Relaxed structures: Pnma GdScO3(100) on Pnma LaGaO3(001)

1 cell of GdScO3(100) on 1 of LaGaO3(001), with [001] along [100]; the film is strained by +0.7% and −1.8% in the plane and +0.3% along its normal. The learned potential PET-MAD placed the film on the substrate, for up to three pairs of terminations. DFT then relaxed up to 6 Å on each side of the interface, with the rest of the substrate held and the rest of the film rigid, and the same atoms of each slab alone.

The interface (14 Ga, 14 Gd, 14 La, 84 O and 14 Sc atoms), relaxed in r2SCAN+rVV10:
140
Lattice="5.4908 0 0 0 7.7711 0 0 0 51.84" pbc="T T F"
O 4.547 0.043 6.8
O 4.545 3.844 6.8
O 2.488 5.83 7.409
La 0.047 1.947 7.72
La 5.476 5.832 7.723
Ga 2.943 3.956 7.805
Ga 2.944 7.705 7.805
O 2.627 1.942 7.864
O 1.28 4.029 8.957
O 1.281 7.627 8.96
O 3.949 4.169 9.407
O 3.951 7.482 9.405
O 5.372 1.943 10.133
Ga 0.012 0.014 10.519
La 2.821 1.944 10.487
Ga 0.012 3.873 10.52
La 2.604 5.829 10.502
O 0.125 5.828 10.861
O 1.51 0.305 11.759
O 1.51 3.58 11.759
O 4.265 0.287 12.046
O 4.265 3.599 12.046
O 2.795 5.828 12.897
Ga 2.745 0 13.279
La 0.122 1.943 13.251
Ga 2.745 3.886 13.279
La 5.369 5.828 13.307
O 2.696 1.943 13.661
O 1.226 4.173 14.512
O 1.226 7.484 14.512
O 3.972 4.173 14.801
O 3.972 7.484 14.801
O 5.441 1.943 15.653
Ga 0 0 16.034
Ga 0 3.886 16.034
La 2.624 5.828 16.006
La 2.867 1.943 16.062
O 0.05 5.828 16.416
O 1.519 0.287 17.267
O 1.519 3.599 17.267
O 4.265 0.287 17.556
O 4.265 3.599 17.556
O 2.795 5.828 18.408
Ga 2.745 0 18.789
La 0.122 1.943 18.761
Ga 2.745 3.886 18.789
La 5.369 5.828 18.818
O 2.696 1.943 19.171
O 1.196 4.066 19.981
O 1.195 7.591 19.981
O 3.959 4.185 20.309
O 3.959 7.472 20.309
O 5.28 1.943 21.335
La 2.802 1.943 21.537
Ga 5.476 3.938 21.52
Ga 5.476 7.719 21.52
La 2.656 5.829 21.622
O 0.213 5.828 21.81
O 1.502 0.31 22.728
O 1.502 3.576 22.728
O 4.214 4.007 23.085
O 4.214 7.65 23.086
La 0.008 1.943 24.04
O 2.312 5.828 24.087
Ga 2.677 3.908 24.333
Ga 2.676 7.749 24.333
O 3.107 1.943 24.423
La 5.382 5.828 24.363
O 1.134 0.399 25.45
O 1.134 3.487 25.449
O 3.771 4.275 25.941
O 3.772 7.381 25.941
Gd 2.629 1.943 26.733
O 0.63 5.828 26.82
Sc 5.472 3.912 27.118
Sc 5.472 7.744 27.118
O 4.815 1.943 27.315
Gd 2.792 5.828 27.387
O 1.646 0.509 28.238
O 1.646 3.376 28.238
O 4.39 4.379 28.836
O 4.39 7.277 28.836
Gd 0.072 1.943 29.588
O 2.02 5.828 29.612
Sc 2.712 3.894 29.955
Sc 2.712 7.762 29.955
O 3.408 1.943 30.253
Gd 5.364 5.828 30.319
O 1.025 0.495 31.085
O 1.025 3.39 31.085
O 3.78 4.426 31.696
O 3.779 7.231 31.697
Gd 2.605 1.942 32.466
O 0.676 5.828 32.525
Sc 5.456 0.001 32.831
Sc 5.456 3.885 32.831
O 4.744 1.943 33.137
Gd 2.816 5.829 33.196
O 1.641 0.54 33.965
O 1.642 3.345 33.966
O 4.388 4.424 34.577
O 4.386 7.231 34.577
Gd 0.07 1.943 35.346
O 1.999 5.828 35.405
Sc 2.71 0 35.711
Sc 2.71 3.885 35.71
O 3.422 1.942 36.017
Gd 5.35 5.828 36.076
O 1.034 0.541 36.846
O 1.034 3.345 36.846
O 3.78 4.426 37.456
O 3.779 7.231 37.457
Gd 2.605 1.942 38.225
O 0.676 5.828 38.285
Sc 5.456 0.001 38.59
Sc 5.456 3.885 38.591
O 4.744 1.943 38.896
Gd 2.816 5.829 38.956
O 1.641 0.54 39.725
O 1.642 3.345 39.725
O 4.371 4.407 40.299
O 4.371 7.25 40.3
Gd 0.059 1.943 41.059
O 2.01 5.829 41.204
Sc 2.733 0.022 41.46
Sc 2.732 3.863 41.46
O 3.441 1.944 41.826
Gd 5.306 5.828 41.819
O 0.984 0.488 42.487
O 0.981 3.4 42.485
O 3.856 4.407 43.15
O 3.856 7.25 43.151
Gd 2.789 1.943 44.096
O 0.479 5.83 44.068
Sc 0.139 0.118 44.242
Sc 0.14 3.768 44.241
Gd 2.606 5.829 44.414
O 4.853 1.944 44.692
O 1.956 0.141 45.099
O 1.956 3.744 45.097

The strained slab of Pnma GdScO3(100) alone (14 Gd, 42 O and 14 Sc atoms), relaxed in r2SCAN+rVV10:
70
Lattice="5.4908 0 0 0 7.7711 0 0 0 32" pbc="T T F"
O 3.503 4.033 6.553
O 3.503 7.623 6.553
O 0.58 5.828 6.99
Gd 2.828 1.942 7.222
Sc 5.304 4.005 7.423
Sc 5.304 7.651 7.423
O 4.995 1.942 7.553
Gd 2.669 5.828 7.613
O 1.577 0.491 8.53
O 1.577 3.393 8.53
O 4.432 4.351 9.18
O 4.431 7.304 9.18
Gd 0.114 1.942 9.856
O 2.014 5.828 9.897
Sc 2.693 3.905 10.235
Sc 2.693 7.751 10.235
O 3.39 1.942 10.453
Gd 5.366 5.828 10.638
O 1.046 0.5 11.394
O 1.046 3.384 11.395
O 3.784 4.425 11.986
O 3.783 7.231 11.987
Gd 2.609 1.942 12.755
O 0.681 5.828 12.815
Sc 5.46 0 13.121
Sc 5.46 3.884 13.121
O 4.748 1.942 13.427
Gd 2.82 5.828 13.486
O 1.645 0.54 14.255
O 1.646 3.344 14.256
O 4.392 4.423 14.867
O 4.39 7.231 14.866
Gd 0.074 1.942 15.636
O 2.003 5.827 15.695
Sc 2.714 3.885 16
Sc 2.714 7.77 16.001
O 3.426 1.942 16.307
Gd 5.354 5.827 16.366
O 1.038 0.54 17.136
O 1.038 3.344 17.136
O 3.784 4.425 17.746
O 3.783 7.231 17.747
Gd 2.609 1.942 18.515
O 0.681 5.828 18.575
Sc 5.46 0 18.88
Sc 5.46 3.884 18.881
O 4.748 1.942 19.186
Gd 2.82 5.828 19.246
O 1.645 0.54 20.015
O 1.646 3.344 20.015
O 4.375 4.406 20.589
O 4.375 7.249 20.59
Gd 0.063 1.943 21.349
O 2.014 5.829 21.494
Sc 2.736 3.862 21.75
Sc 2.737 0.022 21.75
O 3.445 1.943 22.116
Gd 5.31 5.827 22.108
O 0.988 0.487 22.777
O 0.985 3.399 22.775
O 3.86 4.407 23.44
O 3.86 7.249 23.441
Gd 2.793 1.942 24.386
O 0.483 5.829 24.358
Sc 0.143 0.117 24.532
Sc 0.144 3.768 24.531
Gd 2.61 5.828 24.704
O 4.857 1.943 24.982
O 1.96 0.141 25.389
O 1.96 3.743 25.387

The interface (14 Ga, 14 Gd, 14 La, 84 O and 14 Sc atoms), relaxed in r2SCAN+rVV10:
140
Lattice="5.4908 0 0 0 7.7711 0 0 0 51.84" pbc="T T F"
O 4.388 7.751 6.739
O 0.704 3.737 6.766
O 2.873 5.605 7.426
Ga 2.332 3.85 7.728
La 5.309 5.69 7.728
La 5.369 1.809 7.782
Ga 2.888 7.601 7.793
O 2.819 2.04 7.927
O 1.222 7.546 8.637
O 4.173 4.099 9.279
O 1.477 4.109 9.376
O 3.905 7.564 9.437
O 0.019 1.887 10.202
La 2.812 2.017 10.515
Ga 5.462 0.005 10.623
Ga 0.026 3.872 10.593
La 2.698 5.786 10.553
O 0.095 5.875 10.918
O 1.559 0.274 11.747
O 1.473 3.578 11.915
O 4.265 0.287 12.106
O 4.265 3.599 12.106
O 2.795 5.828 12.957
Ga 2.745 0 13.339
La 0.122 1.943 13.311
Ga 2.745 3.886 13.339
La 5.369 5.828 13.367
O 2.696 1.943 13.721
O 1.226 4.173 14.572
O 1.226 7.484 14.572
O 3.972 4.173 14.861
O 3.972 7.484 14.861
O 5.441 1.943 15.713
Ga 0 0 16.094
La 2.867 1.943 16.122
Ga 0 3.886 16.094
La 2.624 5.828 16.066
O 0.05 5.828 16.476
O 1.519 0.287 17.327
O 1.519 3.599 17.327
O 4.265 0.287 17.616
O 4.265 3.599 17.616
O 2.795 5.828 18.468
Ga 2.745 0 18.849
La 0.122 1.943 18.821
Ga 2.745 3.886 18.849
La 5.369 5.828 18.878
O 2.696 1.943 19.231
O 1.196 4.066 20.041
O 1.195 7.591 20.041
O 3.959 4.184 20.369
O 3.958 7.472 20.369
O 5.28 1.942 21.395
La 2.802 1.943 21.597
Ga 5.476 3.937 21.58
Ga 5.476 7.718 21.58
La 2.656 5.828 21.682
O 0.213 5.827 21.87
O 1.503 0.309 22.788
O 1.502 3.575 22.789
O 4.214 4.006 23.145
O 4.214 7.649 23.146
La 0.008 1.942 24.099
O 2.312 5.827 24.147
Ga 2.677 3.906 24.393
La 5.382 5.827 24.422
Ga 2.677 7.748 24.393
O 3.107 1.941 24.483
O 1.134 0.397 25.509
O 1.134 3.485 25.51
O 3.772 4.274 26
O 3.772 7.38 26.001
Gd 2.629 1.941 26.793
O 0.63 5.826 26.88
Sc 5.472 3.91 27.178
Sc 5.472 7.742 27.178
O 4.815 1.941 27.375
Gd 2.792 5.827 27.446
O 1.646 0.507 28.298
O 1.645 3.373 28.298
O 4.39 4.377 28.896
O 4.391 7.275 28.896
Gd 0.072 1.94 29.648
O 2.02 5.826 29.672
Sc 2.712 3.892 30.015
Sc 2.713 7.76 30.015
O 3.408 1.94 30.313
Gd 5.364 5.826 30.379
O 1.025 0.492 31.145
O 1.025 3.387 31.145
O 3.78 4.423 31.756
O 3.779 7.229 31.757
Gd 2.605 1.94 32.525
O 0.676 5.825 32.585
Sc 5.456 3.882 32.891
Sc 5.456 7.769 32.891
O 4.744 1.94 33.196
Gd 2.816 5.826 33.256
O 1.641 0.537 34.025
O 1.642 3.342 34.026
O 4.388 4.421 34.637
O 4.386 7.229 34.636
Gd 0.07 1.94 35.406
O 1.999 5.825 35.465
Sc 2.71 3.883 35.77
Sc 2.71 7.768 35.771
O 3.422 1.94 36.077
Gd 5.35 5.825 36.136
O 1.034 0.538 36.906
O 1.034 3.342 36.905
O 3.78 4.423 37.516
O 3.779 7.229 37.517
Gd 2.605 1.94 38.285
O 0.676 5.825 38.345
Sc 5.456 3.882 38.65
Sc 5.456 7.769 38.65
O 4.744 1.94 38.956
Gd 2.816 5.826 39.016
O 1.641 0.537 39.785
O 1.642 3.342 39.785
O 4.371 4.404 40.359
O 4.371 7.247 40.359
Gd 0.059 1.94 41.119
O 2.01 5.827 41.264
Sc 2.733 0.02 41.52
Sc 2.732 3.86 41.519
O 3.441 1.941 41.886
Gd 5.306 5.825 41.878
O 0.984 0.485 42.547
O 0.981 3.397 42.544
O 3.856 4.404 43.21
O 3.856 7.247 43.211
O 0.479 5.827 44.128
Gd 2.789 1.94 44.156
Sc 0.139 0.115 44.301
Sc 0.14 3.765 44.301
Gd 2.606 5.826 44.474
O 4.853 1.941 44.752
O 1.956 0.139 45.158
O 1.956 3.741 45.157
